Relaxed structures: amorphous Si20Ge18Te34.1Se27.9

A learned potential made each cell by melting and quenching, and set its density. DFT then relaxed only the atoms.

A cell of the glass (Ge14Se22Si16Te27), relaxed in r2SCAN-D3:
79
Lattice="13.8255 0 0 0 13.8255 0 0 0 13.8255" pbc="T T T"
Te 10.012 2.242 0.132
Ge 5.568 8.469 0.078
Se 5.48 12.617 0.511
Se 3.29 9.372 0.583
Si 3.427 11.584 0.827
Te 4.595 5.967 0.934
Si 13.35 8.805 0.903
Ge 12.398 5.417 1.049
Te 0.903 6.747 0.997
Te 11.133 7.839 1.748
Te 3.814 2.149 2.133
Se 0.075 10.694 2.073
Te 7.134 8.663 2.377
Si 4.847 13.597 2.469
Te 7.813 4.184 2.929
Ge 6.318 6.326 2.929
Se 3.119 12.224 3.047
Te 13.753 1.346 3.074
Te 10.186 11.193 3.746
Te 6.794 0.37 3.924
Ge 5.851 2.818 3.852
Se 11.727 4.492 3.995
Si 2.096 2.021 4.125
Ge 11.223 9.043 4.325
Te 1.851 8.51 4.813
Si 12.206 2.373 4.876
Te 2.103 4.405 4.889
Se 10.277 1.266 5.054
Se 5.352 6.494 5.083
Te 9.418 7.274 5.293
Ge 4.625 4.266 5.547
Te 5.412 10.694 5.517
Te 13.06 12.281 5.611
Te 3.284 0.595 5.839
Ge 13.295 8.566 5.895
Si 11.156 5.45 6.016
Ge 2.958 10.32 6.35
Ge 1.677 12.498 6.551
Se 13.157 2.458 6.899
Se 13.014 6.376 6.89
Se 9.066 10.705 7.195
Ge 10.755 1.917 7.518
Se 9.919 4.373 7.506
Si 8.842 8.456 7.567
Se 5.318 3.949 7.764
Si 5.696 10.02 7.916
Te 7.281 0.045 7.978
Se 13.709 9.486 8.102
Si 13.085 11.662 8.084
Se 6.724 7.964 8.205
Se 3.552 9.533 8.553
Ge 3.785 2.286 8.808
Te 1.183 12.919 9.063
Si 6.479 11.858 9.256
Te 10.442 8.062 9.435
Si 9.856 10.52 9.359
Se 1.234 4.922 9.598
Se 11.414 12.161 9.6
Si 5.717 1.032 9.737
Se 8.486 3.497 10.331
Se 4.816 12.845 10.498
Te 12.552 1.817 10.655
Ge 3.217 3.955 10.702
Te 4.816 6.105 10.991
Te 8.057 10.99 11.071
Si 0.058 3.843 11.191
Si 7.21 1.916 11.38
Te 12.046 5.565 11.96
Ge 9.759 4.226 12.222
Te 8.789 0.21 12.408
Se 13.13 9.709 12.637
Te 1.818 3.351 12.914
Si 6.092 5.101 12.865
Se 5.966 2.827 13.124
Te 1.846 12.891 13.168
Te 8.368 6.156 13.279
Ge 12.709 1.484 13.371
Se 11.807 13.001 13.657
Si 13.59 11.639 13.821

A cell of the glass (Ge14Se22Si16Te27), relaxed in r2SCAN-D3:
79
Lattice="13.8255 0 0 0 13.8255 0 0 0 13.8255" pbc="T T T"
Te 11.583 12.203 0.275
Si 0.228 12.734 0.756
Se 7.659 12.67 0.771
Ge 12.286 9.62 0.97
Si 5.808 11.424 1.371
Te 9.834 8.687 1.557
Se 3.995 12.777 1.841
Si 8.171 5.219 1.98
Se 6.934 3.299 2.307
Te 10.406 1.125 2.878
Ge 8.603 13.083 2.912
Te 3.372 5.21 3.017
Se 6.81 6.743 3.008
Se 10.145 5.019 3.106
Se 2.218 9.51 3.067
Se 0.227 12.814 3.052
Te 13.719 3.535 3.417
Si 10.733 7.225 3.363
Se 5.915 10.381 3.424
Si 3.749 11.171 3.452
Si 5.76 4.783 3.601
Te 13.273 7.136 3.618
Te 9.642 11.016 4.006
Ge 0.488 1.117 4.136
Te 6.5 0.042 4.482
Si 2.134 3.733 4.644
Se 2.775 1.526 4.749
Si 1.718 9.96 5.258
Si 10.566 0.886 5.404
Se 10.166 7.995 5.487
Se 3.066 11.823 5.537
Se 13.336 10.488 5.731
Ge 12.499 8.223 5.861
Te 5.719 4.125 6.035
Ge 9.636 12.593 6.062
Ge 7.208 2.013 6.194
Te 12.915 0.705 6.34
Se 9.493 2.717 6.282
Se 2.27 8.223 6.552
Si 7.356 12.676 6.619
Te 1.291 4.603 6.87
Se 6.787 10.512 7.108
Te 10.663 11.331 8.103
Te 6.629 0.561 8.286
Te 12.795 7.227 8.281
Te 5.171 6.781 8.416
Ge 0.87 9.249 8.455
Ge 3.184 5.087 8.678
Si 8.344 10.466 8.842
Ge 11.434 3.1 9.029
Ge 4.197 9.272 9.036
Te 4.013 2.75 9.438
Te 8.588 8.073 9.551
Se 7.638 4.311 9.753
Ge 11.109 8.939 9.817
Te 0.119 2.62 9.99
Te 10.183 1.071 10.348
Te 13.691 12.27 10.263
Te 2.257 8.491 10.788
Te 7.583 11.891 10.77
Se 11.264 5.124 10.854
Si 5.718 3.784 10.954
Ge 2.587 5.863 10.987
Te 3.86 12.692 10.951
Ge 5.353 10.453 11.124
Si 8.563 2.745 11.189
Ge 11.57 11.194 11.508
Si 13.139 4.032 11.811
Si 1.595 12.488 12.05
Se 6.618 2.104 12.25
Se 4.696 5.444 12.177
Te 12.431 8.648 12.199
Si 9.92 4.124 12.508
Se 0.951 5.309 12.719
Se 1.101 0.578 13.338
Te 8.351 5.893 13.397
Te 5.454 9.528 13.609
Te 11.844 3.16 13.821
Se 1.41 10.949 13.754

A cell of the glass (Ge15Se23Si16Te28), relaxed in r2SCAN-D3:
82
Lattice="14.0007 0 0 0 14.0007 0 0 0 14.0007" pbc="T T T"
Se 2.52 12.593 0.42
Te 4.418 5.139 0.584
Se 2.345 9.123 0.69
Si 12.831 2.656 0.794
Se 10.232 9.329 0.856
Se 7.105 10.967 0.866
Ge 11.07 4.32 1.201
Te 0.981 3.797 1.541
Ge 12.494 10.753 1.527
Se 9.134 2.932 1.844
Te 10.869 13.04 1.862
Si 2.711 10.972 2.012
Te 13.168 0.54 2.175
Si 8.3 9.536 2.205
Se 7.398 7.411 2.266
Te 13.308 7.306 2.481
Te 4.834 2.377 2.958
Se 4.623 10.845 3.208
Si 12.145 5.137 3.293
Te 2.733 0.757 3.457
Te 1.003 11.274 3.845
Te 3.656 6.717 3.936
Si 6.208 7.057 4.202
Te 8.779 10.505 4.491
Te 11.495 10.62 4.699
Ge 4.575 4.237 4.777
Ge 12.386 8.103 4.759
Se 13.552 4.265 4.868
Te 10.414 6.354 4.945
Se 6.863 5.039 5.003
Te 10.086 2.393 5.247
Ge 3.267 10.981 5.293
Ge 3.578 13.46 5.619
Se 6.215 8.788 5.698
Se 13.15 0.183 5.918
Te 6.112 13.951 5.966
Ge 3.61 8.21 6.271
Te 0.598 8.341 6.338
Ge 11.638 4.305 6.477
Si 11.147 0.807 6.807
Se 9.603 13.096 6.964
Se 1.734 2.586 7.103
Ge 3.935 3.471 7.086
Si 2.393 0.406 7.515
Ge 5.452 1.554 7.867
Te 0.33 13.011 7.902
Ge 7.199 7.998 7.964
Te 4.131 5.967 8.113
Se 9.049 9.767 8.118
Si 0.276 7.38 8.611
Ge 9.058 0.487 8.799
Te 7.56 2.604 8.864
Te 5.621 10.102 8.898
Se 11.26 1.376 9.05
Te 13.699 4.988 9.083
Te 9.593 5.692 9.443
Te 3.902 0.247 9.51
Ge 2.452 7.372 9.677
Se 12.62 8.5 9.693
Si 8.012 10.6 9.911
Si 11.893 6.384 10.2
Si 3.991 8.995 10.554
Te 7.861 13.029 10.632
Te 4.776 4.019 10.928
Te 2.542 10.994 10.985
Se 8.776 9.417 11.711
Si 9.75 4.942 11.873
Se 1.923 6.579 11.855
Se 5.348 7.957 12.033
Se 9.854 2.682 12.149
Si 4.115 6.007 12.287
Te 13.497 1.993 12.441
Se 11.681 6.074 12.447
Te 13.143 10.994 12.905
Ge 1.635 3.429 13.007
Se 7.918 5.357 13.147
Te 9.961 13.095 13.134
Ge 4.332 2.742 13.273
Si 1.586 10.794 13.327
Si 8.96 10.81 13.534
Se 6.575 1.626 13.662
Si 8.247 3.135 13.775

A cell of the glass (Ge14Se22Si16Te27), relaxed in r2SCAN-D3:
79
Lattice="13.8255 0 0 0 13.8255 0 0 0 13.8255" pbc="T T T"
Te 13.523 0.844 0.009
Se 3 3.192 0.22
Te 3.408 12.818 0.333
Si 9.503 12.592 0.925
Se 7.292 12.068 1.129
Si 1.08 2.527 1.293
Ge 5.59 7.071 1.432
Si 11.819 4.063 1.502
Si 1.274 13.442 1.537
Se 0.19 4.573 1.847
Si 11.939 11.058 2.082
Se 10.396 5.638 2.318
Te 0.609 11.172 2.358
Se 11.153 2.226 2.65
Te 11.671 8.652 2.657
Se 3.689 8.398 2.79
Te 7.195 3.446 2.928
Se 1.589 1.245 3.128
Te 7.465 8.279 3.057
Te 10.375 12.582 3.298
Si 9.637 3.786 3.39
Te 3.653 4.437 3.687
Si 5.444 8.895 4.287
Si 3.239 6.754 4.393
Te 0.73 7 4.717
Se 5.526 11.103 4.877
Ge 12.019 8.856 5.219
Se 7.899 0.674 5.413
Ge 7.552 3.045 5.461
Se 9.658 4.126 5.651
Ge 0.852 4.403 5.698
Se 4.701 7.516 5.996
Ge 4.018 3.107 6.146
Te 12.37 11.203 6.127
Te 11.542 0.741 6.702
Te 10.161 7.977 6.685
Te 2.117 10.746 6.857
Si 4.647 11.189 6.998
Se 6.158 3.95 7.06
Si 9.029 0.193 7.347
Ge 1.936 7.957 7.452
Te 4.981 13.643 7.514
Se 1.258 0.936 7.569
Te 12.735 4.821 7.607
Te 2.696 4.946 7.658
Te 8.577 11.605 7.686
Ge 10.799 2.966 8.348
Ge 11.085 10.032 8.271
Se 5.659 9.83 8.517
Si 13.164 0.395 8.691
Te 13.479 8.331 8.838
Ge 2.931 13.8 9.072
Ge 3.746 8.519 9.235
Ge 1.771 11.637 9.341
Te 8.353 1.359 9.42
Ge 0.625 3.884 9.446
Se 13.33 12.208 9.795
Te 10.467 5.739 10.1
Ge 8.834 12.612 10.311
Te 12.297 1.942 10.415
Te 4.948 6.521 10.393
Te 2.909 1.801 10.898
Te 8.277 9.182 11.161
Te 2.637 9.993 11.211
Te 6.257 12.32 11.192
Ge 0.113 8.625 11.423
Te 0.679 5.863 11.737
Si 9.344 7.083 11.937
Si 12.024 5.638 12.088
Si 6.361 7.769 12.066
Se 7.603 6.044 13.03
Se 11.329 3.712 13.128
Se 9.307 0.477 13.222
Si 3.895 1.249 13.164
Se 11.244 7.507 13.172
Si 7.126 13.533 13.189
Se 6.097 1.732 13.475
Se 5.159 8.902 13.579
Se 11.123 11.25 13.776

A cell of the glass (Ge15Se22Si16Te27), relaxed in r2SCAN-D3:
80
Lattice="13.8739 0 0 0 13.8739 0 0 0 13.8739" pbc="T T T"
Si 6.948 1.205 0.033
Se 2.482 2.741 0.377
Te 7.351 11.719 0.5
Ge 12.768 11.756 0.49
Si 11.866 4.976 0.835
Se 12.367 2.725 0.868
Te 0.918 13.567 0.986
Se 8.701 2.252 1.096
Ge 5.586 13.533 1.535
Si 9.531 6.664 1.582
Se 9.649 8.948 1.589
Ge 6.033 7.582 1.688
Ge 2.116 9.81 1.938
Ge 7.402 9.631 2.038
Se 7.525 5.849 2.323
Te 13.396 9.89 2.374
Te 10.305 12.924 2.521
Se 11.22 5.825 2.864
Si 8.738 0.997 3.024
Se 2.173 7.602 3.042
Se 4.389 3.772 3.364
Ge 4.457 7.529 3.531
Se 6.664 0.425 3.65
Se 0.62 3.135 3.794
Te 3.334 11.452 4.135
Se 7.19 10.182 4.406
Se 0.016 13.185 4.416
Te 9.938 2.656 4.547
Si 5.024 9.566 4.656
Si 2.654 3.368 4.778
Ge 11.498 13.044 4.797
Si 4.701 5.492 4.861
Si 0.53 1.366 5.272
Se 10.611 11.017 5.716
Se 2.74 1.363 5.904
Te 6.932 5.057 6.034
Te 13.833 9.623 5.976
Si 10.913 1.046 6.178
Se 2.867 5.164 6.185
Si 2.301 10.455 6.205
Te 4.126 8.909 6.942
Te 13 1.878 7.283
Te 7.52 8.378 7.864
Ge 10.183 11.657 7.943
Te 9.373 0.285 7.989
Te 1.91 12.177 8.162
Si 6.283 4.406 8.372
Te 6.162 12.458 8.379
Ge 0.252 10.071 8.573
Se 5.423 2.295 8.822
Te 10.481 7.319 8.911
Ge 8.087 10.696 8.89
Te 12.864 5.869 9.166
Se 4.714 5.81 9.251
Se 8.229 4.15 9.587
Ge 4.047 11.729 9.739
Te 1.667 8.192 9.819
Ge 5.913 7.794 9.852
Te 12.069 11.196 9.892
Te 2.158 3.666 10.236
Si 6.91 2.526 10.54
Ge 3.962 9.347 10.462
Te 11.882 3.689 10.584
Se 13.716 0.454 11.054
Ge 10.753 8.989 11.091
Se 8.736 10.464 11.134
Si 0.176 2.698 11.425
Te 7.935 0.506 11.597
Te 3.759 13.436 11.725
Te 7.317 7.095 11.9
Te 0.561 10.758 12.292
Si 1.3 13.154 12.438
Ge 3.446 4.024 12.486
Te 6.028 3.491 12.793
Se 3.358 6.418 12.802
Te 4.283 9.784 12.986
Si 5.304 7.509 13.302
Se 10.09 5.687 13.448
Si 0.367 3.427 13.628
Te 0.128 5.922 13.858

A cell of the glass (Ge14Se22Si16Te27), relaxed in r2SCAN-D3:
79
Lattice="13.8255 0 0 0 13.8255 0 0 0 13.8255" pbc="T T T"
Te 0.745 0.96 0.05
Si 1.544 3.346 0.298
Te 4.041 3.141 0.41
Se 1.027 10.988 0.484
Si 2.995 9.883 0.968
Te 6.633 9.441 1.235
Se 2.865 7.635 1.412
Te 6.841 13.342 1.522
Si 0.629 7.179 1.551
Ge 4.096 13.515 1.625
Si 11.578 3.073 1.791
Se 9.306 3.208 1.78
Si 0.795 4.865 2.045
Se 12.437 1.024 2.354
Te 6.104 6.173 2.424
Te 10.17 11.364 2.357
Si 4.425 4.324 2.6
Ge 7.651 11.168 2.958
Se 12.569 4.674 3.097
Te 3.329 11.282 3.109
Te 0.201 8.54 3.636
Se 5.78 2.922 3.742
Se 2.391 4.593 3.692
Ge 4.473 0.932 3.839
Te 11.355 8.366 4.351
Si 11.878 0.566 4.564
Te 9.35 0.55 4.67
Ge 10.636 11.084 4.982
Te 13.081 12.269 4.991
Ge 4.834 10.365 5.318
Se 2.66 1.269 5.428
Te 3.935 7.858 5.462
Ge 7.368 10.991 5.54
Se 5.944 13.742 5.493
Te 9.21 4.635 5.677
Se 8.152 8.496 5.691
Se 12.318 2.142 6.174
Si 10.048 2.328 6.326
Se 0.104 5.811 6.371
Ge 12.028 7.166 6.655
Si 4.013 13.791 6.713
Te 4.721 4.421 6.953
Te 3.205 11.464 7.08
Si 10.25 5.821 7.644
Si 8.366 8.857 7.915
Te 3.156 8.021 8.104
Se 13.086 8.699 8.184
Se 9.068 1.699 8.311
Se 1.324 2.93 8.261
Se 10.084 10.389 8.434
Ge 0.753 6.607 8.601
Si 3.556 3.144 8.707
Se 6.599 9.78 8.922
Se 11.562 4.543 9.046
Ge 5.026 6.225 8.954
Se 8.756 6.882 9.017
Te 4.494 0.813 9.087
Ge 8.131 11.712 9.561
Si 10.343 2.779 9.869
Ge 11.377 8.936 10.136
Ge 0.704 2.202 10.431
Te 12.183 1.121 10.483
Te 3.819 4.636 10.847
Te 12.751 11.089 11.091
Se 2.283 9.068 11.353
Te 2.335 0.545 11.618
Te 8.526 3.024 11.619
Te 1.063 4.541 11.816
Se 4.916 11.683 12.017
Te 5.798 7.929 12.12
Te 9.095 11.324 12.114
Si 0.402 9.712 12.531
Si 4.059 9.655 12.707
Se 11.937 3.578 13.397
Te 12.965 7.663 13.387
Ge 6.888 11.442 13.41
Si 9.711 4.225 13.555
Ge 6.527 5.675 13.622
Te 9.099 6.612 13.597
